Relaxed point defects in Co2AlSi2 (P-3m1)

Each is one defect in a periodic cell, named by the atoms that it adds and removes. Nearby atoms may have rearranged, and its site needn't be the most stable one. Unless it was free, the lattice is the bulk crystal's, which may come from another functional.

One interstitial C atom (Al14CCo28Si28), relaxed in LDA with the lattice free:
71
Lattice="0.0595 -0.0357 -9.0935 -7.755 -6.68 0.0247 -1.9817 10.0695 0.0528" pbc="T T T"
Al -1.884 3.323 -9.05
Al -5.724 -3.411 -9.046
Al -9.621 3.347 -8.997
Co -7.702 -4.48 -8.277
Co -5.752 -1.164 -8.317
Co -1.858 -1.142 -8.341
Co -7.655 2.19 -8.334
Co -3.829 2.196 -8.329
Co -5.721 5.536 -8.33
Co -1.884 5.573 -8.321
Si -3.81 -2.256 -7.507
Si -7.731 -2.129 -7.451
Si -5.745 1.077 -7.486
Si -1.993 1.052 -7.479
Si -7.33 4.233 -7.527
Si -3.808 4.433 -7.479
Si -1.91 7.798 -7.478
C -6.738 -5.034 -6.795
Si -5.793 -1.116 -6.083
Si -1.912 -1.132 -6.107
Si -7.728 2.131 -6.086
Si -3.895 2.249 -6.082
Si -5.711 5.629 -6.082
Si -1.959 5.604 -6.075
Si -8.129 -4.231 -6.01
Co -3.863 -2.246 -5.273
Co -7.756 4.482 -5.26
Co -7.803 -2.189 -5.202
Co -5.82 1.108 -5.24
Co -1.982 1.145 -5.231
Co -3.875 4.486 -5.232
Co -1.951 7.845 -5.244
Al 0.002 0.023 -4.568
Al -5.837 -3.346 -4.54
Al -7.761 0.029 -4.455
Al -3.882 -0.012 -4.504
Al -5.82 3.359 -4.511
Al -3.887 6.722 -4.465
Al -1.987 3.384 -4.348
Co -5.818 -1.119 -3.778
Co -1.926 -1.116 -3.801
Co -3.896 2.228 -3.768
Co -7.775 2.28 -3.787
Co -5.853 5.599 -3.783
Co -1.945 5.618 -3.758
Co -7.773 -4.439 -3.734
Si -3.87 -2.232 -2.957
Si -7.741 -2.205 -2.889
Si -5.817 1.13 -2.932
Si -1.931 1.093 -2.921
Si -7.792 4.501 -2.938
Si -3.921 4.489 -2.92
Si -1.958 7.841 -2.926
Si -1.912 -1.121 -1.563
Si -7.776 2.243 -1.554
Si -7.726 -4.464 -1.505
Si -5.805 -1.124 -1.541
Si -3.842 2.228 -1.547
Si -5.832 5.624 -1.547
Si -1.946 5.588 -1.535
Co -7.743 -2.243 -0.655
Co -3.855 -2.236 -0.719
Co -5.818 1.099 -0.71
Co -1.91 1.118 -0.684
Co -7.745 4.476 -0.709
Co -3.867 4.489 -0.699
Co -1.945 7.837 -0.69
Al -5.775 3.333 -0.12
Al -7.756 0.008 0.012
Al -3.876 -0.005 -0.002
Al -3.881 6.729 0.036
